Relaxed structures: P213 RhSi(111) on P63/mmc WSe2(0001)

1 cell of RhSi(111) on 4 of WSe2(0001), with [1-10] along [11-20]; the film is strained by −0.2% and −0.2% in the plane and +0.4% along its normal. The learned potential PET-MAD placed the film on the substrate, for up to three pairs of terminations. DFT then relaxed up to 6 Å on each side of the interface, with the rest of the substrate held and the rest of the film rigid, and the same atoms of each slab alone.

The interface (20 Rh, 32 Se, 20 Si and 16 W atoms), relaxed in r2SCAN+rVV10:
88
Lattice="6.5986 0 0 -3.2993 5.7146 0 0 0 51.2" pbc="T T F"
Se 1.656 0.946 6.547
Se 4.955 0.946 6.547
Se 0.006 3.803 6.547
Se 3.306 3.803 6.547
W 0.004 1.898 8.211
W 3.303 1.898 8.211
W -1.646 4.755 8.211
W 1.653 4.755 8.211
Se 1.653 0.945 9.871
Se 4.953 0.945 9.871
Se 0.004 3.803 9.871
Se 3.303 3.803 9.871
Se 0 1.905 13.187
Se 3.299 1.905 13.187
Se -1.65 4.762 13.187
Se 1.65 4.762 13.187
W 1.65 0.952 14.853
W 4.949 0.952 14.853
W 0 3.81 14.853
W 3.299 3.81 14.853
Se 0 1.905 16.52
Se 3.299 1.905 16.52
Se -1.65 4.762 16.52
Se 1.65 4.762 16.52
Se 1.65 0.952 19.729
Se 4.949 0.952 19.729
Se 0 3.81 19.729
Se 3.299 3.81 19.729
W 0 1.905 21.395
W 3.299 1.905 21.395
W -1.65 4.762 21.395
W 1.65 4.762 21.395
Se 1.65 0.952 23.061
Se 4.949 0.952 23.061
Se 0 3.81 23.061
Se 3.299 3.81 23.061
Se 0.032 1.887 26.304
Se 3.361 1.882 26.304
Se 1.664 4.721 26.304
Se -1.627 4.772 26.304
W 4.996 0.902 27.975
W 1.703 0.963 27.974
W -0.001 3.794 27.975
W 3.332 3.791 27.958
Se 0.033 1.886 29.618
Se 3.402 1.913 29.649
Se 1.671 4.67 29.65
Se -1.674 4.791 29.648
Rh 4.076 2.289 32.097
Rh 1.669 3.898 32.096
Rh -2.331 5.178 32.099
Si 5.533 0.543 32.767
Si 1.749 1.598 32.769
Si -0.57 3.51 32.768
Rh 0.039 5.695 33.655
Si 3.338 3.787 33.826
Rh 0.706 0.363 34.703
Rh 4.99 2.063 34.701
Rh 1.02 3.22 34.702
Si 2.732 1.543 35.509
Si -1.014 4.384 35.512
Si 1.698 5.434 35.511
Rh 3.338 3.786 36.342
Si 0.04 1.882 36.516
Rh 1.686 0.176 37.385
Rh 4.336 1.309 37.383
Rh 0.691 4.162 37.385
Si 2.3 2.478 38.23
Si -1.607 3.542 38.226
Si 2.721 5.342 38.225
Rh 0.038 1.882 39.03
Si 0.038 5.692 39.224
Rh 4.025 2.291 40.096
Rh 1.695 3.941 40.098
Rh -2.309 5.135 40.097
Si 5.6 0.58 40.933
Si 1.69 1.635 40.932
Si -0.573 3.435 40.935
Rh 0.041 5.692 41.617
Si 3.337 3.789 41.858
Rh 0.831 0.472 42.876
Rh 5.02 1.911 42.871
Rh 0.872 3.278 42.875
Si 2.771 1.575 43.652
Si -1.053 4.403 43.651
Si 1.712 5.394 43.65
Rh 3.343 3.788 44.106
Si 0.037 1.892 44.701

The strained slab of P213 RhSi(111) alone (20 Rh and 20 Si atoms), relaxed in r2SCAN+rVV10:
40
Lattice="6.5986 0 0 -3.2993 5.7146 0 0 0 25.6" pbc="T T F"
Rh 4.108 2.369 6.515
Rh 1.734 3.827 6.513
Rh -2.415 5.156 6.517
Si 5.517 0.567 7.048
Si -0.531 3.505 7.049
Si 1.736 1.563 7.057
Rh 0.042 5.688 7.938
Si 3.342 3.782 8.227
Rh 0.76 0.397 9.096
Rh 5 1.995 9.093
Rh 0.967 3.239 9.092
Si 2.743 1.541 9.875
Si -1.016 4.384 9.876
Si 1.7 5.421 9.877
Rh 3.342 3.782 10.707
Si 0.043 1.878 10.894
Rh 1.69 0.172 11.767
Rh 4.34 1.304 11.764
Rh 0.696 4.157 11.767
Si 2.305 2.473 12.612
Si -1.603 3.537 12.607
Si 2.726 5.337 12.606
Rh 0.042 1.877 13.411
Si 0.043 5.687 13.606
Rh 4.03 2.286 14.478
Rh 1.699 3.936 14.48
Rh -2.305 5.13 14.479
Si 5.605 0.575 15.315
Si 1.694 1.631 15.313
Si -0.569 3.43 15.316
Rh 0.046 5.688 15.998
Si 3.341 3.784 16.239
Rh 0.836 0.467 17.258
Rh 5.024 1.906 17.253
Rh 0.877 3.273 17.257
Si 2.775 1.571 18.034
Si -1.048 4.398 18.032
Si 1.716 5.389 18.032
Rh 3.347 3.783 18.488
Si 0.041 1.887 19.083

The interface (20 Rh, 32 Se, 20 Si and 16 W atoms), relaxed in r2SCAN+rVV10:
88
Lattice="6.5986 0 0 -3.2993 5.7146 0 0 0 51.2" pbc="T T F"
Se 1.656 0.946 6.636
Se 4.955 0.946 6.636
Se 0.006 3.803 6.636
Se 3.306 3.803 6.636
W 0.004 1.898 8.299
W 3.303 1.898 8.299
W -1.646 4.755 8.299
W 1.653 4.755 8.299
Se 1.653 0.945 9.96
Se 4.953 0.945 9.96
Se 0.004 3.803 9.96
Se 3.303 3.803 9.96
Se 0 1.905 13.276
Se 3.299 1.905 13.276
Se -1.65 4.762 13.276
Se 1.65 4.762 13.276
W 1.65 0.952 14.942
W 4.949 0.952 14.942
W 0 3.81 14.942
W 3.299 3.81 14.942
Se 0 1.905 16.608
Se 3.299 1.905 16.608
Se -1.65 4.762 16.608
Se 1.65 4.762 16.608
Se 1.65 0.952 19.817
Se 4.949 0.952 19.817
Se 0 3.81 19.817
Se 3.299 3.81 19.817
W 0 1.905 21.484
W 3.299 1.905 21.484
W -1.65 4.762 21.484
W 1.65 4.762 21.484
Se 1.65 0.952 23.15
Se 4.949 0.952 23.15
Se 0 3.81 23.15
Se 3.299 3.81 23.15
Se -0.061 1.87 26.394
Se 3.262 1.928 26.391
Se 1.552 4.776 26.405
Se -1.714 4.764 26.479
W 4.882 0.961 28.1
W 1.617 1.061 28.088
W 0.001 3.726 28.088
W 3.135 3.781 28.089
Se -1.716 4.766 29.556
Se -0.058 1.823 29.831
Se 3.3 1.957 29.835
Se 1.508 4.796 29.825
Si -1.729 4.759 31.869
Rh 0.005 0.868 32.328
Rh 4.077 2.494 32.331
Rh 0.635 5.203 32.324
Si 2.212 1.223 33.173
Si -0.159 3.116 33.175
Si 2.663 4.224 33.175
Si 4.871 0.949 34.11
Rh -1.727 4.759 34.24
Rh 0.54 1.554 35.045
Rh 3.215 2.612 35.044
Rh 0.962 4.399 35.044
Si 2.626 0.392 35.947
Si -1.086 3.172 35.948
Si 3.177 4.998 35.947
Rh 4.872 0.949 36.695
Si 1.571 2.854 36.89
Rh 0.918 0.574 37.767
Rh 3.873 3.428 37.769
Rh -0.075 4.559 37.77
Si 3.217 1.193 38.609
Si -0.688 2.258 38.61
Si 2.187 5.11 38.614
Rh 1.572 2.853 39.414
Si -1.729 4.758 39.582
Rh -0.097 0.781 40.462
Rh 4.198 2.446 40.461
Rh 0.609 5.332 40.463
Si 2.179 1.313 41.328
Si -0.068 3.099 41.329
Si 2.603 4.155 41.328
Rh -1.726 4.76 41.972
Si 4.866 0.951 42.27
Rh 0.677 1.439 43.174
Rh 3.244 2.797 43.176
Rh 0.787 4.336 43.178
Si 2.675 0.46 43.957
Si -1.056 3.098 43.965
Si 3.094 5.014 43.961
Rh 4.87 0.95 44.565

The strained slab of P213 RhSi(111) alone (20 Rh and 20 Si atoms), relaxed in r2SCAN+rVV10:
40
Lattice="6.5986 0 0 -3.2993 5.7146 0 0 0 25.92" pbc="T T F"
Si -1.745 4.759 6.505
Rh -0.063 0.797 7.279
Rh 4.142 2.486 7.285
Rh 0.579 5.285 7.278
Si 2.169 1.252 7.933
Si -0.14 3.122 7.93
Si 2.632 4.192 7.935
Rh -1.745 4.758 8.947
Si 4.855 0.949 9.02
Rh 0.548 1.539 9.907
Rh 3.197 2.64 9.908
Rh 0.92 4.383 9.905
Si 2.603 0.371 10.74
Si -1.118 3.187 10.741
Si 3.181 5.002 10.74
Rh 4.854 0.948 11.537
Si 1.554 2.854 11.722
Rh 0.901 0.573 12.597
Rh 3.856 3.427 12.6
Rh -0.093 4.558 12.6
Si 3.2 1.192 13.439
Si -0.705 2.257 13.44
Si 2.17 5.11 13.444
Rh 1.555 2.853 14.244
Si -1.747 4.758 14.412
Rh -0.114 0.78 15.292
Rh 4.181 2.446 15.291
Rh 0.592 5.332 15.293
Si 2.162 1.312 16.158
Si -0.086 3.098 16.159
Si 2.586 4.154 16.158
Rh -1.743 4.759 16.802
Si 4.849 0.95 17.1
Rh 0.66 1.438 18.004
Rh 3.227 2.796 18.006
Rh 0.77 4.335 18.008
Si 2.658 0.459 18.787
Si -1.073 3.097 18.795
Si 3.077 5.013 18.791
Rh 4.853 0.949 19.395

The interface (20 Rh, 32 Se, 20 Si and 16 W atoms), relaxed in r2SCAN+rVV10:
88
Lattice="6.5986 0 0 -3.2993 5.7146 0 0 0 51.2" pbc="T T F"
Se 1.656 0.946 6.809
Se 4.955 0.946 6.809
Se 0.006 3.803 6.809
Se 3.306 3.803 6.809
W 0.004 1.898 8.472
W 3.303 1.898 8.472
W -1.646 4.755 8.472
W 1.653 4.755 8.472
Se 1.653 0.945 10.133
Se 4.953 0.945 10.133
Se 0.004 3.803 10.133
Se 3.303 3.803 10.133
Se 0 1.905 13.449
Se 3.299 1.905 13.449
Se -1.65 4.762 13.449
Se 1.65 4.762 13.449
W 1.65 0.952 15.115
W 4.949 0.952 15.115
W 0 3.81 15.115
W 3.299 3.81 15.115
Se 0 1.905 16.781
Se 3.299 1.905 16.781
Se -1.65 4.762 16.781
Se 1.65 4.762 16.781
Se 1.65 0.952 19.99
Se 4.949 0.952 19.99
Se 0 3.81 19.99
Se 3.299 3.81 19.99
W 0 1.905 21.657
W 3.299 1.905 21.657
W -1.65 4.762 21.657
W 1.65 4.762 21.657
Se 1.65 0.952 23.323
Se 4.949 0.952 23.323
Se 0 3.81 23.323
Se 3.299 3.81 23.323
Se -0.013 1.9 26.562
Se 3.309 1.908 26.571
Se -1.663 4.755 26.56
Se 1.642 4.773 26.554
W 1.648 0.966 28.207
W 0.013 3.809 28.216
W 3.262 3.815 28.234
W 4.946 0.939 28.25
Se -1.654 4.759 29.834
Se 0.013 1.916 29.915
Se 3.285 1.916 29.929
Se 1.628 4.767 29.95
Rh 1.664 2.018 32.077
Si -1.635 4.004 32.381
Rh 4.34 1.797 33.033
Rh 0.58 4.614 33.002
Rh 3.307 5.598 33.031
Si 0.008 2.322 33.737
Si 2.264 0.526 33.783
Si 2.651 3.386 33.757
Si 4.943 0.195 34.803
Rh -1.648 3.99 34.782
Rh 0.642 0.779 35.682
Rh 3.277 1.881 35.68
Rh 1.01 3.606 35.667
Si -1.026 2.421 36.548
Si 3.268 4.24 36.542
Si -0.609 5.319 36.547
Rh 4.94 0.18 37.324
Si 1.642 2.09 37.52
Rh 3.943 2.664 38.393
Rh -0.006 3.795 38.393
Rh -2.312 5.525 38.391
Si 3.286 0.429 39.233
Si -0.619 1.494 39.234
Si 2.257 4.347 39.238
Rh 1.642 2.091 40.025
Si -1.66 3.994 40.199
Rh 6.579 0.008 41.091
Rh 4.274 1.692 41.092
Rh 0.668 4.569 41.093
Si 2.245 0.545 41.919
Si -0.001 2.342 41.916
Si 2.681 3.389 41.915
Rh -1.656 3.997 42.621
Si 4.937 0.189 43.018
Rh 0.607 0.673 43.795
Rh 3.385 1.915 43.797
Rh 0.923 3.696 43.796
Si -0.971 2.304 44.44
Si 3.127 4.252 44.44
Si -0.54 5.441 44.436

The strained slab of P213 RhSi(111) alone (20 Rh and 20 Si atoms), relaxed in r2SCAN+rVV10:
40
Lattice="6.5986 0 0 -3.2993 5.7146 0 0 0 25.6" pbc="T T F"
Rh 1.631 2.103 6.644
Si -1.667 3.994 6.778
Rh 4.365 1.782 7.526
Rh 0.533 4.623 7.524
Rh 3.295 5.598 7.522
Si 2.247 0.546 8.246
Si -0.019 2.339 8.249
Si 2.669 3.407 8.249
Rh -1.665 3.997 9.234
Si 4.932 0.189 9.291
Rh 0.637 0.777 10.161
Rh 3.267 1.894 10.163
Rh 0.991 3.612 10.161
Si -1.044 2.432 11.028
Si 3.265 4.244 11.027
Si -0.622 5.322 11.026
Rh 4.931 0.19 11.802
Si 1.632 2.095 12.005
Rh 3.933 2.669 12.878
Rh -0.016 3.801 12.878
Rh -2.321 5.53 12.875
Si 3.277 0.434 13.718
Si -0.628 1.5 13.719
Si 2.247 4.352 13.723
Rh 1.633 2.096 14.51
Si -1.669 4 14.684
Rh 6.569 0.013 15.576
Rh 4.264 1.697 15.577
Rh 0.659 4.575 15.578
Si 2.236 0.55 16.404
Si -0.01 2.348 16.401
Si 2.672 3.394 16.4
Rh -1.665 4.003 17.106
Si 4.927 0.195 17.503
Rh 0.597 0.679 18.279
Rh 3.376 1.92 18.282
Rh 0.914 3.701 18.281
Si -0.981 2.309 18.924
Si 3.118 4.258 18.925
Si -0.549 5.447 18.921
